Relaxed structures from a DFT study of Ruddlesden-Popper Sr4Ti3O10 with 1 La for Sr and 1 Al for Ti in 2 formula units; lowest arrangement found, stress-free

They can include metastable forms, forms that only their symmetry keeps from distorting, and reference structures, such as a clean host or a free molecule. Many lattices were held, and may come from another functional. Learned potentials proposed many of the starting structures, and made any amorphous part.

A crystal, started in the Ruddlesden–Popper n = 3 structure (1 Al, 1 La, 20 O, 7 Sr and 5 Ti atoms), loosely relaxed in PBEsol with the lattice free:
34
Lattice="3.8652 3.8652 0.0031 3.8713 -3.8713 0.0003 -1.9388 -1.9376 -13.9708" pbc="T T T"
O 0.111 -1.942 -13.952
Ti -1.838 -1.955 -13.943
O 2.097 -2.017 -12.073
Sr 0.101 -0.029 -12.096
Sr 3.965 -0.026 -12.079
O 1.959 1.958 -12.056
O 0.091 -1.97 -10.166
O 2.02 -0.023 -10.158
O 2.042 -3.905 -10.069
Ti 2.038 -1.967 -10.136
O 3.971 -1.958 -10.058
Ti 2.029 1.904 -10.045
Sr 0.107 -0.041 -8.34
Sr 3.96 -0.023 -8.326
O 1.985 -1.923 -8.144
O 2.073 1.86 -8.114
O 0.042 0.021 -5.857
O 4.044 -0.076 -5.841
Sr 2.03 -1.983 -5.694
Sr 2.01 1.911 -5.668
O 2.035 -0.174 -3.929
Ti 0.093 -0.023 -3.92
Ti 3.956 -0.024 -3.876
O 3.846 1.909 -3.92
O 4.087 -1.963 -3.805
O 5.908 0.137 -3.759
O 0.214 -0.114 -1.963
O 3.883 0.025 -1.936
Sr 2.033 1.916 -1.86
La 2.016 -1.927 -1.815
O 3.898 -1.938 -0.126
O 5.885 -0.023 -0.138
Al 3.967 -0.02 -0.002
O 4.028 1.893 -0.007

A crystal, started in the Ruddlesden–Popper n = 3 structure (1 Al, 1 La, 20 O, 7 Sr and 5 Ti atoms), loosely relaxed in PBEsol with the lattice free:
34
Lattice="3.8619 3.8615 -0.0007 3.8663 -3.8658 0.0005 -1.9304 -1.9285 -13.9777" pbc="T T T"
O 1.742 -3.858 -13.973
O 3.849 -2.111 -13.97
Ti 5.782 -1.931 -13.956
O 2.097 0 -13.976
Sr 3.852 -3.864 -12.061
Sr 3.849 0.001 -12.054
O 1.912 -1.926 -12.008
O 5.791 -1.933 -12.026
O 1.948 -3.857 -10.064
O -0.009 -1.955 -10.055
Ti 1.918 -1.929 -10.116
O 3.847 -1.903 -10.066
O 1.891 -0.001 -10.058
Ti 5.783 -1.931 -10.011
Sr 3.851 -3.861 -8.306
Sr 3.85 0.001 -8.278
O 5.779 -1.927 -8.102
O 1.923 -1.933 -7.988
O 0.004 -0.006 -5.878
O 3.83 -0.009 -5.854
La 1.92 -1.915 -5.609
Sr 5.783 -1.934 -5.628
Ti 3.85 -3.862 -3.881
O 3.839 -1.915 -3.914
O 1.934 -0.033 -3.9
Al 3.85 0.002 -3.918
O 5.765 0.038 -3.929
O 3.861 1.916 -3.914
Sr 1.918 -1.929 -1.957
Sr 5.783 -1.932 -1.974
O 3.861 -0.001 -1.979
O 3.839 -3.864 -1.943
Ti 3.85 0 -0.096
O 1.92 0.181 -0.012

A crystal, started in the Ruddlesden–Popper n = 3 structure (1 Al, 1 La, 20 O, 7 Sr and 5 Ti atoms), loosely relaxed in PBEsol with the lattice free:
34
Lattice="3.8502 3.8501 0.0012 3.8498 -3.8496 0.0002 -1.9277 -1.9269 -14.1135" pbc="T T T"
Ti 1.913 -1.923 -14.008
Ti 5.763 -1.921 -14.043
O 1.915 -1.902 -12.163
O 1.929 1.902 -12.203
Sr 3.845 -3.848 -12.019
Sr 3.847 0.003 -12.013
O 1.909 -3.834 -10.231
O 0.01 -1.911 -10.21
O 3.833 -1.934 -10.22
O 1.935 -0.012 -10.204
Al 1.922 -1.922 -10.124
Ti 5.771 -1.925 -10.102
Sr 3.843 -3.848 -8.447
Sr 3.849 0.002 -8.443
O 1.928 -1.934 -8.213
O 5.765 -1.913 -8.192
O 0.012 -0.017 -5.897
O 3.845 0.024 -5.893
Sr 1.91 -1.925 -5.82
Sr 5.766 -1.926 -5.767
Ti 3.841 -3.847 -3.97
Ti 3.84 0.003 -3.957
O 3.643 -1.923 -3.944
O 5.777 -0.247 -3.881
O 1.924 0.256 -3.862
O 4.051 1.93 -3.885
O 3.852 -3.803 -1.979
O 3.875 -0.045 -1.981
Sr 1.915 -1.921 -1.936
La 5.745 -1.916 -1.91
O 1.93 -0.241 -0.052
O 3.553 1.927 -0.107
O 4.155 -1.918 -0.037
O 5.775 0.256 -0.035

A crystal, started in the Ruddlesden–Popper n = 3 structure (AlLaSr7Ti5O20), relaxed in PBEsol with the lattice free:
{"group": "C2", "cell": {"a": 5.454, "b": 28.047, "c": 5.455, "beta": 90.02}, "sites": [["Al", "2b", 0, 0.3593, 0.5], ["La", "2b", 0, 0.9271, 0.5], ["O", "2a", 0, 0.0687, 0], ["O", "2a", 0, 0.2098, 0], ["O", "2a", 0, 0.7904, 0], ["O", "2a", 0, 0.9309, 0], ["O", "2b", 0, 0.2913, 0.5], ["O", "2b", 0, 0.4297, 0.5], ["O", "2b", 0, 0.5686, 0.5], ["O", "2b", 0, 0.7093, 0.5], ["O", "4c", 0.2062, 0.9976, 0.7062], ["O", "4c", 0.2123, 0.4991, 0.7876], ["O", "4c", 0.242, 0.6387, 0.2415], ["O", "4c", 0.242, 0.139, 0.2576], ["O", "4c", 0.2436, 0.863, 0.2603], ["O", "4c", 0.2464, 0.3626, 0.2499], ["Sr", "2a", 0, 0.299, 0], ["Sr", "2a", 0, 0.4281, 0], ["Sr", "2a", 0, 0.5698, 0], ["Sr", "2a", 0, 0.703, 0], ["Sr", "2b", 0, 0.0697, 0.5], ["Sr", "2b", 0, 0.2049, 0.5], ["Sr", "2b", 0, 0.798, 0.5], ["Ti", "2a", 0, 0.1412, 0], ["Ti", "2a", 0, 0.8586, 0], ["Ti", "2a", 0, 0, 0], ["Ti", "2b", 0, 0.4985, 0.5], ["Ti", "2b", 0, 0.6404, 0.5]]}

A crystal, started in the Ruddlesden–Popper n = 3 structure (AlLaSr7Ti5O20), relaxed in r2SCAN+rVV10 with the lattice free:
{"group": "C2", "cell": {"a": 5.462, "b": 28.113, "c": 5.464, "beta": 90.02}, "sites": [["Al", "2b", 0, 0.3593, 0.5], ["La", "2b", 0, 0.9272, 0.5], ["O", "2a", 0, 0.0687, 0], ["O", "2a", 0, 0.2096, 0], ["O", "2a", 0, 0.7906, 0], ["O", "2a", 0, 0.931, 0], ["O", "2b", 0, 0.2917, 0.5], ["O", "2b", 0, 0.4297, 0.5], ["O", "2b", 0, 0.5686, 0.5], ["O", "2b", 0, 0.7091, 0.5], ["O", "4c", 0.2109, 0.9978, 0.7109], ["O", "4c", 0.2165, 0.4991, 0.7834], ["O", "4c", 0.2445, 0.1388, 0.255], ["O", "4c", 0.2446, 0.6386, 0.2441], ["O", "4c", 0.2454, 0.8629, 0.2593], ["O", "4c", 0.2471, 0.3626, 0.2513], ["Sr", "2a", 0, 0.299, 0], ["Sr", "2a", 0, 0.4281, 0], ["Sr", "2a", 0, 0.5696, 0], ["Sr", "2a", 0, 0.7031, 0], ["Sr", "2b", 0, 0.0697, 0.5], ["Sr", "2b", 0, 0.205, 0.5], ["Sr", "2b", 0, 0.7979, 0.5], ["Ti", "2a", 0, 0.0001, 0], ["Ti", "2a", 0, 0.141, 0], ["Ti", "2a", 0, 0.8588, 0], ["Ti", "2b", 0, 0.4985, 0.5], ["Ti", "2b", 0, 0.6402, 0.5]]}

A crystal, started in the Ruddlesden–Popper n = 3 structure (AlLaSr7Ti5O20), relaxed in LDA with the lattice free:
{"group": "C2", "cell": {"a": 5.402, "b": 27.802, "c": 5.404, "beta": 90.01}, "sites": [["Al", "2b", 0, 0.3592, 0.5], ["La", "2b", 0, 0.9271, 0.5], ["O", "2a", 0, 0.0689, 0], ["O", "2a", 0, 0.21, 0], ["O", "2a", 0, 0.7901, 0], ["O", "2a", 0, 0.9309, 0], ["O", "2b", 0, 0.2912, 0.5], ["O", "2b", 0, 0.4296, 0.5], ["O", "2b", 0, 0.5687, 0.5], ["O", "2b", 0, 0.7095, 0.5], ["O", "4c", 0.2048, 0.9977, 0.7048], ["O", "4c", 0.2107, 0.4992, 0.7892], ["O", "4c", 0.2408, 0.6386, 0.2404], ["O", "4c", 0.2409, 0.139, 0.2587], ["O", "4c", 0.2443, 0.8628, 0.2601], ["O", "4c", 0.2463, 0.3625, 0.2502], ["Sr", "2a", 0, 0.2989, 0], ["Sr", "2a", 0, 0.4279, 0], ["Sr", "2a", 0, 0.57, 0], ["Sr", "2a", 0, 0.7031, 0], ["Sr", "2b", 0, 0.07, 0.5], ["Sr", "2b", 0, 0.205, 0.5], ["Sr", "2b", 0, 0.7978, 0.5], ["Ti", "2a", 0, 0, 0], ["Ti", "2a", 0, 0.1412, 0], ["Ti", "2a", 0, 0.8585, 0], ["Ti", "2b", 0, 0.4986, 0.5], ["Ti", "2b", 0, 0.6404, 0.5]]}
